Relaxed structures from a DFT study of (benzene)(1,3-cyclohexadiene)ruthenium adsorbed on bare monoclinic WO3(001)

They can include metastable forms and reference structures, such as a clean host or a free molecule. Learned potentials proposed many of the starting structures, and made any amorphous part.

A slab (C12H14O96RuW32), relaxed in r2SCAN+rVV10 with the first 64 atoms held:
155
Lattice="10.4162 0 0 -0.0416 10.4161 0 0 0 37" pbc="T T F"
O 4.424 1.112 5
O 9.318 1.441 5.007
O 9.612 6.32 5
O 4.089 6.649 5.007
W 4.149 1.048 6.661
W 9.277 1.123 6.662
O 8.126 4.812 6.746
O 2.88 4.854 6.699
W 4.048 6.331 6.662
W 9.336 6.256 6.661
O 2.897 10.02 6.746
O 8.067 10.062 6.699
O 2.665 2.281 6.782
O 5.561 5.127 6.781
O 7.852 7.489 6.782
O 0.332 10.335 6.781
O 7.856 2.3 7.171
O 0.109 2.528 7.24
O 5.28 2.561 7.194
O 0.368 5.108 7.168
O 2.628 7.508 7.171
O 5.297 7.737 7.24
O 0.051 7.769 7.194
O 5.555 10.316 7.168
W 1.564 3.659 7.407
W 6.673 3.763 7.408
W 6.751 8.867 7.407
W 1.444 8.971 7.408
O 9.296 0.739 8.964
O 3.805 1.02 8.976
O 4.067 5.947 8.964
O 8.992 6.228 8.976
O 1.916 3.687 9.095
O 6.723 4.072 9.104
O 7.103 8.895 9.095
O 1.494 9.28 9.104
W 4.215 0.994 10.665
W 9.344 1.102 10.664
O 0.459 2.131 10.727
O 5.624 2.179 10.667
O 8.207 2.538 10.728
O 0.05 4.708 10.725
W 9.402 6.202 10.665
W 4.115 6.31 10.664
O 5.646 7.339 10.727
O 0.395 7.387 10.667
O 2.978 7.746 10.728
O 5.237 9.916 10.725
O 3.039 2.491 11.233
O 5.211 4.751 11.222
O 2.626 5.152 11.223
O 8.226 7.699 11.233
O -0.018 9.959 11.222
O 7.813 10.36 11.223
W 1.601 3.622 11.293
W 6.707 3.693 11.293
O 7.883 5.107 11.284
W 6.788 8.83 11.293
W 1.478 8.902 11.293
O 2.654 10.315 11.284
O 4.554 1.029 12.857
O 9.432 1.367 12.868
O 9.741 6.237 12.857
O 4.203 6.575 12.868
O 6.741 3.254 12.977
O 1.2 3.592 12.987
O 1.512 8.461 12.978
O 6.39 8.799 12.989
W 9.465 0.92 14.55
W 4.149 0.994 14.55
W 4.236 6.126 14.55
O 2.721 2.137 14.603
O 3.059 4.722 14.551
O 8.32 4.675 14.621
O 5.741 5.083 14.621
W 9.338 6.2 14.551
O 7.91 7.343 14.609
O 3.091 9.883 14.616
O 8.248 9.929 14.557
O 0.512 10.291 14.616
O 7.971 2.086 15.119
O 5.297 2.492 15.116
O 0.483 5.127 15.12
O 2.742 7.297 15.124
O 0.068 7.701 15.122
O 5.67 10.333 15.121
O 0.133 2.442 15.182
W 6.823 3.512 15.184
W 1.537 3.624 15.18
O 5.319 7.649 15.181
W 1.594 8.722 15.181
W 6.723 8.831 15.178
O 9.463 0.535 16.73
O 3.83 0.954 16.73
O 4.224 5.731 16.728
O 9.023 6.146 16.749
O 1.955 3.603 16.868
O 6.87 3.871 16.886
O 7.141 8.799 16.869
O 1.639 9.103 16.881
W 9.49 0.859 18.424
W 4.178 0.955 18.42
W 4.252 6.054 18.423
W 9.366 6.161 18.439
O 0.468 2.081 18.643
O 5.638 2.097 18.645
O 0.402 7.336 18.601
O 3.081 7.53 18.634
O 5.36 9.942 18.623
O 8.311 2.312 18.681
O 0.184 4.748 18.671
O 5.649 7.273 18.655
O 3.089 2.342 19.066
O 5.396 4.719 19.082
O 2.828 5.017 19.11
O 8.07 4.964 19.128
O 8.263 7.542 19.084
W 6.774 8.766 19.148
O 0.171 9.95 19.115
O 2.85 10.18 19.133
O 8.014 10.211 19.082
W 6.876 3.487 19.19
W 1.601 3.559 19.175
W 1.655 8.695 19.154
O 1.323 3.498 20.846
O 1.661 8.374 20.822
O 6.481 8.758 20.823
O 6.877 3.197 20.859
H 10.19 6.574 20.938
H 9.543 4.995 21.424
H 8.426 10.189 21.37
H 7.809 6.894 21.64
C 9.823 5.991 21.794
H 0.476 10.274 21.776
C 8.6 6.678 22.349
H 1.464 6.291 22.412
C 8.81 10.165 22.38
C 10.205 10.219 22.609
C 0.54 5.888 22.828
H 0.737 4.836 23.067
H 6.846 9.966 23.256
C 7.906 10.04 23.458
Ru 9.366 8.344 23.56
C 8.227 6.529 23.709
C 0.282 10.089 23.928
H 7.194 6.574 24.034
C 0.186 6.627 24.098
H 1.35 10.063 24.099
C 9.297 6.512 24.653
H 1.003 6.791 24.794
C 8.406 9.916 24.777
C 9.803 9.966 25.018
H 7.722 9.771 25.604
H 9.1 6.534 25.719
H 10.187 9.85 26.023

A slab (C12H14O96RuW32), relaxed in r2SCAN+rVV10 with the first 64 atoms held:
155
Lattice="10.4162 0 0 -0.0416 10.4161 0 0 0 37" pbc="T T F"
O 4.424 1.112 5
O 9.318 1.441 5.007
O 9.612 6.32 5
O 4.089 6.649 5.007
W 4.149 1.048 6.661
W 9.277 1.123 6.662
O 8.126 4.812 6.746
O 2.88 4.854 6.699
W 4.048 6.331 6.662
W 9.336 6.256 6.661
O 2.897 10.02 6.746
O 8.067 10.062 6.699
O 2.665 2.281 6.782
O 5.561 5.127 6.781
O 7.852 7.489 6.782
O 0.332 10.335 6.781
O 7.856 2.3 7.171
O 0.109 2.528 7.24
O 5.28 2.561 7.194
O 0.368 5.108 7.168
O 2.628 7.508 7.171
O 5.297 7.737 7.24
O 0.051 7.769 7.194
O 5.555 10.316 7.168
W 1.564 3.659 7.407
W 6.673 3.763 7.408
W 6.751 8.867 7.407
W 1.444 8.971 7.408
O 9.296 0.739 8.964
O 3.805 1.02 8.976
O 4.067 5.947 8.964
O 8.992 6.228 8.976
O 1.916 3.687 9.095
O 6.723 4.072 9.104
O 7.103 8.895 9.095
O 1.494 9.28 9.104
W 4.215 0.994 10.665
W 9.344 1.102 10.664
O 0.459 2.131 10.727
O 5.624 2.179 10.667
O 8.207 2.538 10.728
O 0.05 4.708 10.725
W 9.402 6.202 10.665
W 4.115 6.31 10.664
O 5.646 7.339 10.727
O 0.395 7.387 10.667
O 2.978 7.746 10.728
O 5.237 9.916 10.725
O 3.039 2.491 11.233
O 5.211 4.751 11.222
O 2.626 5.152 11.223
O 8.226 7.699 11.233
O -0.018 9.959 11.222
O 7.813 10.36 11.223
W 1.601 3.622 11.293
W 6.707 3.693 11.293
O 7.883 5.107 11.284
W 6.788 8.83 11.293
W 1.478 8.902 11.293
O 2.654 10.315 11.284
O 4.554 1.029 12.857
O 9.432 1.367 12.868
O 9.741 6.237 12.857
O 4.203 6.575 12.868
O 6.741 3.253 12.977
O 1.201 3.591 12.988
O 1.511 8.463 12.978
O 6.39 8.8 12.989
W 4.15 0.994 14.55
W 9.464 0.922 14.551
O 2.721 2.137 14.607
O 3.061 4.722 14.552
O 8.319 4.675 14.619
O 5.742 5.084 14.62
W 4.235 6.128 14.55
W 9.338 6.199 14.55
O 7.912 7.345 14.61
O 3.09 9.884 14.617
O 8.249 9.931 14.557
O 0.511 10.293 14.623
O 7.97 2.088 15.118
O 5.296 2.493 15.115
O 0.485 5.128 15.117
O 2.744 7.298 15.122
O 0.07 7.701 15.122
O 5.67 10.334 15.12
O 0.132 2.443 15.183
W 6.821 3.514 15.183
W 1.537 3.624 15.181
O 5.323 7.649 15.184
W 1.594 8.723 15.182
W 6.724 8.832 15.18
O 9.454 0.54 16.738
O 3.836 0.951 16.737
O 4.226 5.732 16.727
O 9.027 6.145 16.736
O 1.952 3.603 16.87
O 6.863 3.871 16.885
O 7.145 8.812 16.871
O 1.643 9.099 16.884
W 9.49 0.864 18.433
W 4.178 0.957 18.427
W 4.259 6.063 18.42
W 9.368 6.159 18.426
O 0.403 7.334 18.603
O 5.653 7.285 18.637
O 3.081 7.529 18.639
O 5.372 9.954 18.639
O 0.461 2.087 18.657
O 5.63 2.108 18.658
O 8.301 2.31 18.68
O 0.184 4.753 18.673
O 3.081 2.338 19.069
O 5.4 4.733 19.091
O 2.833 5.016 19.103
O 8.071 4.963 19.105
O 8.268 7.542 19.071
O 0.18 9.948 19.103
O 2.858 10.175 19.14
O 8.028 10.211 19.119
W 6.875 3.491 19.192
W 1.605 3.567 19.181
W 1.655 8.699 19.157
W 6.784 8.773 19.153
O 1.651 8.368 20.825
O 6.485 8.724 20.826
O 6.886 3.218 20.864
O 1.333 3.518 20.853
H 10.123 6.825 20.922
H 7.618 6.489 21.333
C 9.754 6.251 21.767
H 8.604 9.791 21.793
C 8.357 6.092 22.016
H 0.571 9.626 22.542
H 1.254 6.166 22.705
C 0.214 5.875 22.816
C 8.837 9.479 22.803
H 0.404 3.792 23.172
C 10.185 9.398 23.231
C 8.03 5.559 23.288
H 6.765 9.142 23.326
H 8.53 3.499 23.384
Ru 9.203 7.404 23.479
H 6.981 5.579 23.568
C 10.358 4.657 23.664
C 7.786 9.115 23.681
C 8.85 4.43 23.871
C 0.064 8.897 24.52
H 0.449 4.774 24.625
H 1.097 8.77 24.819
H 8.619 4.321 24.932
C 8.092 8.619 24.97
C 9.438 8.53 25.407
H 7.294 8.282 25.619
H 9.669 8.127 26.384

A slab (C12H14O96RuW32), relaxed in r2SCAN+rVV10 with the first 64 atoms held:
155
Lattice="10.4162 0 0 -0.0416 10.4161 0 0 0 37" pbc="T T F"
O 4.424 1.112 5
O 9.318 1.441 5.007
O 9.612 6.32 5
O 4.089 6.649 5.007
W 4.149 1.048 6.661
W 9.277 1.123 6.662
O 8.126 4.812 6.746
O 2.88 4.854 6.699
W 4.048 6.331 6.662
W 9.336 6.256 6.661
O 2.897 10.02 6.746
O 8.067 10.062 6.699
O 2.665 2.281 6.782
O 5.561 5.127 6.781
O 7.852 7.489 6.782
O 0.332 10.335 6.781
O 7.856 2.3 7.171
O 0.109 2.528 7.24
O 5.28 2.561 7.194
O 0.368 5.108 7.168
O 2.628 7.508 7.171
O 5.297 7.737 7.24
O 0.051 7.769 7.194
O 5.555 10.316 7.168
W 1.564 3.659 7.407
W 6.673 3.763 7.408
W 6.751 8.867 7.407
W 1.444 8.971 7.408
O 9.296 0.739 8.964
O 3.805 1.02 8.976
O 4.067 5.947 8.964
O 8.992 6.228 8.976
O 1.916 3.687 9.095
O 6.723 4.072 9.104
O 7.103 8.895 9.095
O 1.494 9.28 9.104
W 4.215 0.994 10.665
W 9.344 1.102 10.664
O 0.459 2.131 10.727
O 5.624 2.179 10.667
O 8.207 2.538 10.728
O 0.05 4.708 10.725
W 9.402 6.202 10.665
W 4.115 6.31 10.664
O 5.646 7.339 10.727
O 0.395 7.387 10.667
O 2.978 7.746 10.728
O 5.237 9.916 10.725
O 3.039 2.491 11.233
O 5.211 4.751 11.222
O 2.626 5.152 11.223
O 8.226 7.699 11.233
O -0.018 9.959 11.222
O 7.813 10.36 11.223
W 1.601 3.622 11.293
W 6.707 3.693 11.293
O 7.883 5.107 11.284
W 6.788 8.83 11.293
W 1.478 8.902 11.293
O 2.654 10.315 11.284
O 4.554 1.029 12.857
O 9.432 1.367 12.868
O 9.741 6.237 12.857
O 4.203 6.575 12.868
O 6.739 3.253 12.977
O 1.208 3.591 12.99
O 1.511 8.462 12.978
O 6.391 8.799 12.988
W 9.464 0.921 14.55
W 4.155 0.989 14.551
O 2.726 2.134 14.62
O 3.065 4.723 14.566
O 8.32 4.673 14.612
O 5.744 5.086 14.619
W 4.239 6.131 14.551
W 9.337 6.197 14.55
O 7.911 7.344 14.613
O 3.093 9.883 14.617
O 8.251 9.928 14.558
O 0.513 10.293 14.62
O 7.971 2.088 15.117
O 5.297 2.494 15.121
O 0.485 5.125 15.12
O 2.742 7.296 15.119
O 0.069 7.699 15.123
O 5.677 10.337 15.115
O 0.135 2.443 15.179
W 6.822 3.514 15.184
W 1.539 3.623 15.182
O 5.32 7.654 15.178
W 1.593 8.721 15.179
W 6.728 8.831 15.186
O 9.452 0.543 16.723
O 3.86 0.926 16.747
O 4.249 5.759 16.737
O 9.009 6.141 16.734
O 1.947 3.597 16.876
O 6.872 3.883 16.884
O 7.13 8.808 16.879
O 1.645 9.093 16.88
W 9.476 0.861 18.418
W 4.189 0.952 18.44
W 4.265 6.069 18.434
W 9.366 6.163 18.422
O 5.638 2.109 18.64
O 0.409 7.315 18.59
O 0.465 2.077 18.674
O 8.311 2.326 18.656
O 0.179 4.745 18.663
O 5.659 7.287 18.704
O 3.087 7.532 18.652
O 5.367 9.95 18.72
O 3.087 2.338 19.075
O 5.404 4.728 19.093
O 2.835 5.014 19.087
O 8.079 4.972 19.142
O 8.288 7.551 19.085
O 0.166 9.932 19.068
O 2.839 10.178 19.131
O 8.021 10.226 19.102
W 6.881 3.495 19.189
W 1.603 3.567 19.164
W 1.647 8.698 19.151
W 6.795 8.768 19.209
O 1.332 3.537 20.843
O 1.619 8.371 20.819
O 6.89 3.185 20.854
O 6.561 8.734 20.887
H 10.142 1.579 20.983
H 9.859 9.508 21.32
H 2.848 1.634 21.437
H 3.624 9.715 21.428
C 9.932 1.165 21.962
C 9.773 10.184 22.158
H 4.875 0.187 22.329
C 3.786 10.274 22.348
C 2.949 1.087 22.368
H 9.971 3.12 22.879
C 9.857 2.059 23.053
H 3.043 8.446 23.243
Ru 1.077 0.597 23.436
C 9.641 9.677 23.467
C 2.814 1.833 23.565
H 2.682 2.909 23.577
H 9.613 8.607 23.627
C 3.523 9.374 23.564
H 4.468 9.084 24.044
C 9.718 1.544 24.364
C 9.631 0.145 24.573
C 2.636 10.059 24.578
C 2.695 1.054 24.757
H 9.709 2.217 25.212
H 2.358 9.461 25.442
H 9.521 10.167 25.579
H 2.485 1.525 25.711

A slab (C12H14O96RuW32), relaxed in r2SCAN+rVV10 with the first 64 atoms held:
155
Lattice="10.4162 0 0 -0.0416 10.4161 0 0 0 37" pbc="T T F"
O 4.424 1.112 5
O 9.318 1.441 5.007
O 9.612 6.32 5
O 4.089 6.649 5.007
W 4.149 1.048 6.661
W 9.277 1.123 6.662
O 8.126 4.812 6.746
O 2.88 4.854 6.699
W 4.048 6.331 6.662
W 9.336 6.256 6.661
O 2.897 10.02 6.746
O 8.067 10.062 6.699
O 2.665 2.281 6.782
O 5.561 5.127 6.781
O 7.852 7.489 6.782
O 0.332 10.335 6.781
O 7.856 2.3 7.171
O 0.109 2.528 7.24
O 5.28 2.561 7.194
O 0.368 5.108 7.168
O 2.628 7.508 7.171
O 5.297 7.737 7.24
O 0.051 7.769 7.194
O 5.555 10.316 7.168
W 1.564 3.659 7.407
W 6.673 3.763 7.408
W 6.751 8.867 7.407
W 1.444 8.971 7.408
O 9.296 0.739 8.964
O 3.805 1.02 8.976
O 4.067 5.947 8.964
O 8.992 6.228 8.976
O 1.916 3.687 9.095
O 6.723 4.072 9.104
O 7.103 8.895 9.095
O 1.494 9.28 9.104
W 4.215 0.994 10.665
W 9.344 1.102 10.664
O 0.459 2.131 10.727
O 5.624 2.179 10.667
O 8.207 2.538 10.728
O 0.05 4.708 10.725
W 9.402 6.202 10.665
W 4.115 6.31 10.664
O 5.646 7.339 10.727
O 0.395 7.387 10.667
O 2.978 7.746 10.728
O 5.237 9.916 10.725
O 3.039 2.491 11.233
O 5.211 4.751 11.222
O 2.626 5.152 11.223
O 8.226 7.699 11.233
O -0.018 9.959 11.222
O 7.813 10.36 11.223
W 1.601 3.622 11.293
W 6.707 3.693 11.293
O 7.883 5.107 11.284
W 6.788 8.83 11.293
W 1.478 8.902 11.293
O 2.654 10.315 11.284
O 4.554 1.029 12.857
O 9.432 1.367 12.868
O 9.741 6.237 12.857
O 4.203 6.575 12.868
O 6.74 3.263 12.98
O 1.205 3.595 12.993
O 1.507 8.47 12.979
O 6.381 8.802 12.986
W 4.149 0.993 14.549
W 9.331 6.211 14.549
O 8.246 9.929 14.539
W 9.454 0.919 14.55
O 2.722 2.14 14.609
O 3.06 4.723 14.559
O 8.318 4.683 14.635
O 5.738 5.09 14.639
W 4.231 6.135 14.552
O 7.902 7.348 14.585
O 3.087 9.885 14.618
O 0.509 10.298 14.641
O 7.97 2.094 15.11
O 5.297 2.497 15.111
O 0.483 5.128 15.122
O 2.735 7.3 15.106
O 0.065 7.706 15.118
O 5.674 10.339 15.118
O 0.135 2.449 15.181
W 6.817 3.519 15.19
W 1.53 3.628 15.171
O 5.314 7.656 15.181
W 1.591 8.728 15.191
W 6.72 8.833 15.177
O 9.412 0.543 16.721
O 3.853 0.943 16.713
O 4.2 5.779 16.736
O 9.005 6.2 16.726
O 1.948 3.604 16.877
O 6.857 3.858 16.899
O 7.156 8.796 16.86
O 1.654 9.073 16.898
W 9.443 0.883 18.413
W 4.174 0.951 18.407
W 4.23 6.109 18.43
W 9.334 6.199 18.419
O 0.186 2.349 18.568
O 0.38 5.001 18.593
O 5.41 7.537 18.62
O 5.582 10.199 18.609
O 8.044 2.124 18.717
O 0.164 7.575 18.728
O 5.37 2.355 18.763
O 2.832 7.342 18.752
O 2.804 2.134 19.015
W 1.573 3.584 19.056
O 3.027 4.803 19.125
O 8.284 4.784 19.093
O 5.591 4.993 19.099
O 8.02 7.347 19.109
O 3.063 10.005 19.137
O 8.221 10.016 19.136
O 0.38 10.223 19.079
W 6.844 3.53 19.205
W 1.608 8.746 19.213
W 6.764 8.794 19.188
H 4.212 2.917 20.844
O 1.254 3.572 20.776
H 0.449 5.931 20.815
O 6.836 3.317 20.898
O 1.585 8.546 20.906
O 6.437 8.809 20.854
H 2.59 1.052 21.159
H 9.359 4.234 21.28
C 3.834 2.689 21.831
C 0.176 5.927 21.87
C 2.922 1.631 22.012
H 10.162 6.915 22.071
C 9.598 4.798 22.18
H 2.258 6.461 22.365
H 8.642 5.201 22.536
H 4.904 4.322 22.747
C 1.442 5.817 22.674
C 4.201 3.516 22.908
Ru 1.904 3.631 22.911
C 10.123 3.861 23.232
C 2.336 1.406 23.272
H 1.612 0.611 23.394
H 9.565 2.941 23.38
C 1.401 5.39 24.016
C 3.65 3.267 24.19
C 0.47 4.345 24.317
C 2.721 2.209 24.374
H 2.11 5.728 24.763
H 3.931 3.889 25.03
H 0.461 3.883 25.298
H 2.294 2.029 25.352

A slab (C12H14O96RuW32), relaxed in r2SCAN+rVV10 with the first 64 atoms held:
155
Lattice="10.4162 0 0 -0.0416 10.4161 0 0 0 37" pbc="T T F"
O 4.424 1.112 5
O 9.318 1.441 5.007
O 9.612 6.32 5
O 4.089 6.649 5.007
W 4.149 1.048 6.661
W 9.277 1.123 6.662
O 8.126 4.812 6.746
O 2.88 4.854 6.699
W 4.048 6.331 6.662
W 9.336 6.256 6.661
O 2.897 10.02 6.746
O 8.067 10.062 6.699
O 2.665 2.281 6.782
O 5.561 5.127 6.781
O 7.852 7.489 6.782
O 0.332 10.335 6.781
O 7.856 2.3 7.171
O 0.109 2.528 7.24
O 5.28 2.561 7.194
O 0.368 5.108 7.168
O 2.628 7.508 7.171
O 5.297 7.737 7.24
O 0.051 7.769 7.194
O 5.555 10.316 7.168
W 1.564 3.659 7.407
W 6.673 3.763 7.408
W 6.751 8.867 7.407
W 1.444 8.971 7.408
O 9.296 0.739 8.964
O 3.805 1.02 8.976
O 4.067 5.947 8.964
O 8.992 6.228 8.976
O 1.916 3.687 9.095
O 6.723 4.072 9.104
O 7.103 8.895 9.095
O 1.494 9.28 9.104
W 4.215 0.994 10.665
W 9.344 1.102 10.664
O 0.459 2.131 10.727
O 5.624 2.179 10.667
O 8.207 2.538 10.728
O 0.05 4.708 10.725
W 9.402 6.202 10.665
W 4.115 6.31 10.664
O 5.646 7.339 10.727
O 0.395 7.387 10.667
O 2.978 7.746 10.728
O 5.237 9.916 10.725
O 3.039 2.491 11.233
O 5.211 4.751 11.222
O 2.626 5.152 11.223
O 8.226 7.699 11.233
O -0.018 9.959 11.222
O 7.813 10.36 11.223
W 1.601 3.622 11.293
W 6.707 3.693 11.293
O 7.883 5.107 11.284
W 6.788 8.83 11.293
W 1.478 8.902 11.293
O 2.654 10.315 11.284
O 4.554 1.029 12.857
O 9.432 1.367 12.868
O 9.741 6.237 12.857
O 4.203 6.575 12.868
O 6.74 3.253 12.977
O 1.203 3.592 12.988
O 1.513 8.461 12.978
O 6.39 8.799 12.988
W 9.466 0.918 14.549
W 4.152 0.992 14.551
O 2.725 2.137 14.609
O 3.061 4.723 14.555
O 8.319 4.674 14.614
O 5.742 5.084 14.622
W 4.237 6.127 14.55
W 9.338 6.198 14.55
O 7.911 7.344 14.607
O 3.093 9.883 14.618
O 8.25 9.928 14.555
O 0.515 10.29 14.613
O 7.974 2.087 15.118
O 5.299 2.492 15.118
O 0.484 5.126 15.12
O 2.743 7.298 15.124
O 0.07 7.7 15.123
O 5.675 10.333 15.12
O 0.137 2.441 15.182
W 6.824 3.512 15.186
W 1.539 3.623 15.182
O 5.321 7.651 15.179
W 1.594 8.723 15.181
W 6.725 8.83 15.181
O 9.465 0.531 16.714
O 3.844 0.946 16.735
O 4.233 5.74 16.733
O 9.012 6.141 16.733
O 1.96 3.603 16.871
O 6.873 3.873 16.887
O 7.137 8.795 16.874
O 1.64 9.103 16.884
W 9.486 0.868 18.406
W 4.185 0.951 18.426
W 4.251 6.057 18.429
W 9.369 6.154 18.421
O 0.465 2.091 18.632
O 0.395 7.346 18.593
O 3.071 7.522 18.643
O 5.635 2.11 18.658
O 8.308 2.31 18.671
O 0.2 4.759 18.659
O 5.642 7.287 18.688
O 5.375 9.952 18.657
O 3.084 2.331 19.079
O 5.412 4.733 19.094
O 2.841 5.007 19.12
O 8.09 4.959 19.136
O 8.268 7.533 19.091
W 1.649 8.7 19.146
O 0.181 9.966 19.113
O 2.859 10.172 19.138
O 8.029 10.207 19.073
W 6.875 3.49 19.195
W 1.606 3.553 19.173
W 6.784 8.76 19.163
O 1.309 3.498 20.848
O 1.633 8.383 20.825
O 6.894 3.199 20.869
H 10.34 6.611 20.877
O 6.539 8.765 20.852
H 8.554 10.255 21.198
H 9.701 5.051 21.407
H 0.645 0.08 21.519
H 7.967 6.939 21.614
C 9.993 6.052 21.751
C 8.979 10.264 22.192
H 1.653 6.332 22.301
C 8.776 6.739 22.309
C 10.369 10.409 22.378
C 0.736 5.964 22.76
H 0.919 4.92 23.034
H 7.06 9.985 23.143
C 8.121 10.111 23.31
Ru 9.649 8.466 23.374
C 8.463 6.69 23.682
C 0.506 10.29 23.67
H 1.579 10.318 23.801
C 0.438 6.75 24.014
H 7.446 6.801 24.04
C 9.563 6.708 24.594
C 8.668 10.074 24.611
H 1.277 6.935 24.678
C 10.069 10.137 24.794
H 8.019 9.925 25.466
H 9.392 6.821 25.659
H 0.075 10.049 25.787

A slab (C12H14O96RuW32, net moment 1.6 μB), relaxed in r2SCAN+rVV10 with the first 64 atoms held:
155
Lattice="10.4162 0 0 -0.0416 10.4161 0 0 0 37" pbc="T T F"
O 4.424 1.112 5
O 9.318 1.441 5.007
O 9.612 6.32 5
O 4.089 6.649 5.007
W 4.149 1.048 6.661
W 9.277 1.123 6.662
O 8.126 4.812 6.746
O 2.88 4.854 6.699
W 4.048 6.331 6.662
W 9.336 6.256 6.661
O 2.897 10.02 6.746
O 8.067 10.062 6.699
O 2.665 2.281 6.782
O 5.561 5.127 6.781
O 7.852 7.489 6.782
O 0.332 10.335 6.781
O 7.856 2.3 7.171
O 0.109 2.528 7.24
O 5.28 2.561 7.194
O 0.368 5.108 7.168
O 2.628 7.508 7.171
O 5.297 7.737 7.24
O 0.051 7.769 7.194
O 5.555 10.316 7.168
W 1.564 3.659 7.407
W 6.673 3.763 7.408
W 6.751 8.867 7.407
W 1.444 8.971 7.408
O 9.296 0.739 8.964
O 3.805 1.02 8.976
O 4.067 5.947 8.964
O 8.992 6.228 8.976
O 1.916 3.687 9.095
O 6.723 4.072 9.104
O 7.103 8.895 9.095
O 1.494 9.28 9.104
W 4.215 0.994 10.665
W 9.344 1.102 10.664
O 0.459 2.131 10.727
O 5.624 2.179 10.667
O 8.207 2.538 10.728
O 0.05 4.708 10.725
W 9.402 6.202 10.665
W 4.115 6.31 10.664
O 5.646 7.339 10.727
O 0.395 7.387 10.667
O 2.978 7.746 10.728
O 5.237 9.916 10.725
O 3.039 2.491 11.233
O 5.211 4.751 11.222
O 2.626 5.152 11.223
O 8.226 7.699 11.233
O -0.018 9.959 11.222
O 7.813 10.36 11.223
W 1.601 3.622 11.293
W 6.707 3.693 11.293
O 7.883 5.107 11.284
W 6.788 8.83 11.293
W 1.478 8.902 11.293
O 2.654 10.315 11.284
O 4.554 1.029 12.857
O 9.432 1.367 12.868
O 9.741 6.237 12.857
O 4.203 6.575 12.868
O 6.741 3.253 12.976
O 1.2 3.591 12.987
O 1.512 8.465 12.979
O 6.389 8.801 12.989
W 9.335 6.201 14.549
W 9.463 0.922 14.551
W 4.149 0.997 14.55
O 2.72 2.139 14.605
O 3.058 4.724 14.55
O 8.317 4.676 14.616
O 5.741 5.084 14.619
W 4.235 6.126 14.55
O 7.911 7.348 14.604
O 3.09 9.887 14.622
O 8.248 9.932 14.556
O 0.51 10.293 14.623
O 7.971 2.089 15.119
O 5.297 2.494 15.113
O 0.483 5.128 15.119
O 2.745 7.301 15.124
O 0.071 7.701 15.12
O 5.67 10.334 15.121
O 0.132 2.443 15.183
W 6.822 3.515 15.186
W 1.535 3.625 15.182
O 5.324 7.649 15.186
W 1.593 8.724 15.183
W 6.723 8.833 15.18
O 9.452 0.54 16.739
O 3.84 0.965 16.738
O 4.227 5.722 16.721
O 9.015 6.15 16.721
O 1.952 3.601 16.871
O 6.863 3.871 16.888
O 7.147 8.812 16.871
O 1.639 9.101 16.886
W 9.482 0.864 18.434
W 4.176 0.962 18.429
W 4.252 6.06 18.414
W 9.365 6.159 18.41
O 0.392 7.347 18.605
O 5.643 7.296 18.627
O 3.071 7.523 18.628
O 5.383 9.969 18.637
O 0.447 2.099 18.665
O 5.619 2.125 18.683
O 8.289 2.304 18.688
O 0.193 4.767 18.66
O 3.066 2.332 19.082
O 5.413 4.751 19.102
O 2.84 5.009 19.104
O 8.085 4.962 19.109
O 8.261 7.536 19.074
W 6.776 8.768 19.146
O 0.189 9.961 19.115
O 2.868 10.169 19.138
O 8.036 10.202 19.129
W 6.872 3.496 19.203
W 1.598 3.565 19.184
W 1.654 8.701 19.151
O 1.658 8.365 20.824
O 6.478 8.714 20.825
O 6.899 3.239 20.882
O 1.317 3.539 20.859
H 10.163 6.894 20.887
H 7.668 6.569 21.288
C 9.797 6.307 21.723
H 8.541 9.774 21.669
C 8.399 6.15 21.967
H 0.529 9.655 22.34
H 1.3 6.221 22.641
C 8.811 9.515 22.686
C 0.262 5.928 22.756
C 10.169 9.453 23.067
H 0.46 3.87 23.169
C 8.055 5.608 23.225
H 8.581 3.566 23.324
H 6.769 9.124 23.265
H 7.004 5.625 23.496
Ru 9.246 7.443 23.46
C -0.02 4.738 23.636
C 7.798 9.142 23.599
C 8.885 4.495 23.821
C 0.1 9.033 24.376
H 0.471 4.883 24.602
H 1.143 8.953 24.652
H 8.64 4.379 24.879
C 8.147 8.729 24.91
C 9.505 8.711 25.311
H 7.375 8.419 25.602
H 9.772 8.37 26.302
